Relaxed structures: Fd-3m ZnGa2O4(111) on R-3m Al4C3(0001)

2 cells of ZnGa2O4(111) on 6 of Al4C3(0001), with [1-10] along [10-10]; the film is strained by −2.0% and −2.0% in the plane and +1.4% along its normal. The learned potential PET-MAD placed the film on the substrate, for up to three pairs of terminations. DFT then relaxed up to 6 Å on each side of the interface, with the rest of the substrate held and the rest of the film rigid, and the same atoms of each slab alone.

The interface (72 Al, 54 C, 32 Ga, 64 O and 16 Zn atoms), relaxed in r2SCAN+rVV10:
238
Lattice="0 5.7685 0 -9.9913 0 0 0 0 57.6" pbc="T T F"
Al -6.662 1.918 7.067
Al -3.332 1.918 7.067
Al -0.002 1.918 7.067
Al -8.328 4.802 7.067
Al -4.997 4.802 7.067
Al -1.667 4.802 7.067
C -8.328 2.879 7.304
C -4.997 2.879 7.304
C -1.667 2.879 7.304
C -6.663 5.763 7.304
C -3.332 5.763 7.304
C -0.002 5.763 7.304
Al -8.324 2.881 9.246
Al -4.994 2.881 9.246
Al -1.663 2.881 9.246
Al -9.989 5.765 9.246
Al -6.659 5.765 9.246
Al -3.328 5.765 9.246
C -6.661 1.919 10.252
C -3.33 1.919 10.252
C 0 1.919 10.252
C -8.326 4.804 10.252
C -4.996 4.804 10.252
C -1.665 4.804 10.252
Al -8.325 0.957 11.234
Al -4.994 0.957 11.234
Al -1.664 0.957 11.234
Al -9.99 3.841 11.234
Al -6.66 3.841 11.234
Al -3.329 3.841 11.234
C -8.326 0.961 13.143
C -4.996 0.961 13.143
C -1.665 0.961 13.143
C -6.661 3.846 13.143
C -3.33 3.846 13.143
C 0 3.846 13.143
Al -6.661 1.923 13.48
Al -3.33 1.923 13.48
Al 0 1.923 13.48
Al -8.326 4.807 13.48
Al -4.996 4.807 13.48
Al -1.665 4.807 13.48
Al -8.326 0.961 15.299
Al -4.996 0.961 15.299
Al -1.665 0.961 15.299
Al -6.661 3.846 15.299
Al -3.33 3.846 15.299
Al 0 3.846 15.299
C -6.661 1.923 15.636
C -3.33 1.923 15.636
C 0 1.923 15.636
C -8.326 4.807 15.636
C -4.996 4.807 15.636
C -1.665 4.807 15.636
Al -6.661 1.923 17.548
Al -3.33 1.923 17.548
Al 0 1.923 17.548
Al -8.326 4.807 17.548
Al -4.996 4.807 17.548
Al -1.665 4.807 17.548
C -8.326 0.961 18.539
C -4.996 0.961 18.539
C -1.665 0.961 18.539
C -6.661 3.846 18.539
C -3.33 3.846 18.539
C 0 3.846 18.539
Al -6.661 0 19.53
Al -3.33 0 19.53
Al 0 0 19.53
Al -8.326 2.884 19.53
Al -4.996 2.884 19.53
Al -1.665 2.884 19.53
C -6.661 0 21.442
C -3.33 0 21.442
C 0 0 21.442
C -8.326 2.884 21.442
C -4.996 2.884 21.442
C -1.665 2.884 21.442
Al -8.326 0.961 21.78
Al -4.996 0.961 21.78
Al -1.665 0.961 21.78
Al -6.661 3.846 21.78
Al -3.33 3.846 21.78
Al 0 3.846 21.78
Al -6.661 0 23.598
Al -3.33 0 23.598
Al 0 0 23.598
Al -8.326 2.884 23.598
Al -4.996 2.884 23.598
Al -1.665 2.884 23.598
C -8.326 0.961 23.936
C -4.996 0.961 23.936
C -1.665 0.961 23.936
C -6.661 3.846 23.936
C -3.33 3.846 23.936
C 0 3.846 23.936
Al -1.65 0.944 25.826
Al -8.372 1.005 25.844
Al -4.956 0.975 25.85
Al -0.017 3.789 25.847
Al -3.328 3.81 25.854
Al -6.646 3.902 25.865
C -0.024 0.013 26.783
C -1.65 2.839 26.81
C -3.323 5.759 26.798
C -6.647 0.038 26.883
C -8.329 2.892 26.869
C -4.987 2.906 26.886
Al -6.654 1.956 27.745
Al -1.666 4.777 27.822
Al -8.456 4.866 27.775
Al -3.178 1.832 27.894
Al -0.124 1.842 27.941
Al -4.882 4.861 27.851
C -6.649 1.94 29.706
C -1.682 4.795 29.665
C -8.431 4.869 29.679
Al -6.73 5.677 29.734
C -3.228 1.872 29.808
Al -4.829 2.873 29.791
Al -8.416 2.979 29.776
C -4.985 4.82 29.789
C -0.02 1.914 29.863
Al -1.682 3.016 30.402
Al -3.183 5.731 30.411
Al -0.147 5.699 30.375
Ga -6.63 1.914 31.605
Zn -5.119 4.776 31.881
Zn -9.863 1.968 31.981
O -3.245 5.057 32.241
O -0.685 0.257 32.256
O -1.083 3.38 32.274
O -5.914 0.569 32.66
O -8.135 1.918 32.687
O -3.4 1.972 32.697
O -5.869 3.228 32.671
O -8.25 4.747 32.761
Ga -2.478 0.514 33.521
Ga -9.975 4.784 33.547
Ga -2.508 3.377 33.567
Ga -7.508 0.414 33.84
Ga -4.934 1.908 33.844
Ga -7.498 3.375 33.869
O -1.663 4.819 34.545
O -6.637 1.9 34.815
O -1.778 1.909 34.774
O -9.125 0.327 34.884
O -4.028 0.577 34.888
O -4.03 3.279 34.889
O -9.148 3.479 34.881
O -6.785 4.788 34.984
Zn -0.024 1.897 35.584
Zn -4.949 4.814 35.61
Ga -3.27 1.912 36.124
Ga -8.365 4.796 36.17
Zn -1.662 4.799 36.633
Zn -6.649 1.912 36.778
O -7.564 0.345 37.407
O -2.566 0.596 37.408
O -4.842 1.915 37.407
O -2.569 3.229 37.407
O -7.562 3.48 37.408
O -9.837 4.8 37.407
O -9.987 1.915 37.525
O -4.992 4.799 37.525
Ga -9.152 0.473 38.573
Ga -4.16 0.472 38.573
Ga -1.66 1.913 38.572
Ga -9.155 3.356 38.573
Ga -4.157 3.357 38.573
Ga -6.656 4.798 38.572
O -3.325 1.913 39.621
O -8.32 4.798 39.621
O -5.751 0.347 39.737
O -0.751 0.597 39.738
O -8.471 1.914 39.739
O -0.755 3.231 39.737
O -5.747 3.481 39.738
O -3.475 4.798 39.739
Zn -6.657 1.914 40.436
Zn -1.662 4.799 40.436
Ga -9.987 1.914 41.009
Ga -4.992 4.798 41.009
Zn -3.324 1.913 41.581
Zn -8.32 4.798 41.581
O -4.234 0.345 42.279
O -9.227 0.596 42.28
O -1.511 1.915 42.279
O -9.23 3.229 42.279
O -4.231 3.48 42.28
O -6.507 4.8 42.279
O -6.657 1.915 42.396
O -1.661 4.799 42.396
Ga -5.822 0.473 43.445
Ga -0.829 0.472 43.445
Ga -8.321 1.913 43.444
Ga -5.825 3.356 43.445
Ga -0.826 3.357 43.445
Ga -3.326 4.798 43.444
O -9.986 1.913 44.493
O -4.99 4.798 44.493
O -2.42 0.347 44.609
O -7.412 0.597 44.61
O -5.141 1.914 44.611
O -7.416 3.231 44.609
O -2.416 3.481 44.61
O -0.145 4.798 44.611
Zn -8.331 4.799 45.329
Zn -3.321 1.915 45.376
Ga -6.627 1.915 45.878
Ga -1.694 4.8 45.902
Zn -0.041 1.915 46.415
Zn -4.945 4.8 46.451
O -0.878 0.355 47.121
O -5.912 0.58 47.121
O -8.221 1.916 47.138
O -5.913 3.25 47.119
O -0.877 3.475 47.123
O -3.167 4.798 47.153
O -3.345 1.914 47.296
O -8.325 4.8 47.38
Ga -7.441 0.521 48.274
Ga -7.439 3.311 48.273
Ga -0.085 4.799 48.252
Ga -2.534 0.475 48.436
Ga -4.97 1.914 48.445
Ga -2.533 3.355 48.436
O -6.707 1.915 49.312
O -1.609 4.8 49.326
O -1.81 1.915 49.426
O -4.123 0.591 49.456
O -4.121 3.234 49.457
O -9.056 0.37 49.601
O -9.056 3.461 49.598
O -6.779 4.799 49.593
Zn -0.085 1.915 49.77
Zn -4.89 4.796 49.849
Ga -8.311 4.799 50.557

The strained slab of Fd-3m ZnGa2O4(111) alone (32 Ga, 64 O and 16 Zn atoms), relaxed in r2SCAN+rVV10:
112
Lattice="0 5.7685 0 -9.9913 0 0 0 0 33.6" pbc="T T F"
Ga -6.665 1.919 7.264
Zn -0.096 1.919 7.975
Zn -4.888 4.803 8.014
O -5.912 0.574 8.193
O -8.204 1.919 8.207
O -5.913 3.264 8.193
O -0.867 0.358 8.365
O -0.867 3.48 8.365
O -3.168 4.803 8.394
O -3.371 1.919 8.479
O -8.278 4.803 8.493
Ga -2.46 0.474 9.396
Ga -2.46 3.364 9.396
Ga -0.014 4.803 9.393
Ga -7.535 0.425 9.537
Ga -7.535 3.413 9.537
Ga -4.895 1.919 9.561
O -6.648 1.919 10.42
O -1.641 4.803 10.525
O -9.064 0.369 10.687
O -4.101 0.595 10.687
O -1.816 1.919 10.659
O -4.101 3.243 10.687
O -9.063 3.47 10.687
O -6.753 4.803 10.667
Zn -0.037 1.919 11.371
Zn -4.943 4.803 11.402
Ga -3.29 1.919 11.922
Ga -8.345 4.803 11.943
Zn -6.642 1.92 12.496
Zn -1.66 4.804 12.455
O -7.559 0.352 13.199
O -2.561 0.603 13.201
O -4.836 1.922 13.2
O -2.563 3.236 13.199
O -7.556 3.487 13.201
O -9.832 4.807 13.2
O -9.982 1.921 13.317
O -4.986 4.806 13.317
Ga -9.147 0.48 14.366
Ga -4.154 0.479 14.365
Ga -1.655 1.92 14.365
Ga -9.15 3.363 14.365
Ga -4.151 3.364 14.366
Ga -6.651 4.804 14.365
O -3.319 1.92 15.414
O -8.315 4.804 15.414
O -5.745 0.354 15.53
O -0.746 0.604 15.531
O -8.466 1.921 15.532
O -0.75 3.238 15.53
O -5.741 3.488 15.531
O -3.47 4.805 15.532
Zn -6.652 1.921 16.229
Zn -1.656 4.806 16.229
Ga -9.982 1.921 16.801
Ga -4.987 4.805 16.801
Zn -3.319 1.92 17.374
Zn -8.315 4.805 17.374
O -4.229 0.352 18.071
O -9.222 0.603 18.073
O -1.506 1.922 18.071
O -9.224 3.236 18.071
O -4.226 3.487 18.073
O -6.502 4.807 18.071
O -6.652 1.921 18.189
O -1.656 4.806 18.189
Ga -5.817 0.48 19.238
Ga -0.824 0.479 19.237
Ga -8.316 1.92 19.237
Ga -5.82 3.363 19.237
Ga -0.821 3.364 19.238
Ga -3.32 4.804 19.237
O -9.98 1.92 20.285
O -4.984 4.804 20.285
O -2.415 0.354 20.402
O -7.407 0.604 20.403
O -5.135 1.921 20.404
O -7.41 3.238 20.402
O -2.411 3.488 20.403
O -0.14 4.805 20.404
Zn -8.325 4.806 21.121
Zn -3.315 1.922 21.168
Ga -6.621 1.922 21.67
Ga -1.689 4.806 21.695
Zn -0.036 1.922 22.207
Zn -4.939 4.807 22.243
O -0.873 0.362 22.914
O -5.907 0.587 22.914
O -8.215 1.923 22.93
O -5.907 3.257 22.912
O -0.872 3.482 22.915
O -3.161 4.805 22.946
O -3.339 1.921 23.088
O -8.32 4.807 23.172
Ga -0.079 4.806 24.045
Ga -7.435 0.528 24.066
Ga -7.433 3.318 24.066
Ga -2.528 0.482 24.229
Ga -4.964 1.921 24.238
Ga -2.527 3.362 24.229
O -6.702 1.922 25.104
O -1.604 4.807 25.119
O -4.117 0.598 25.249
O -1.805 1.921 25.219
O -4.115 3.241 25.25
O -9.05 0.376 25.394
O -9.051 3.467 25.391
O -6.773 4.806 25.385
Zn -0.079 1.922 25.562
Zn -4.885 4.803 25.641
Ga -8.306 4.806 26.349
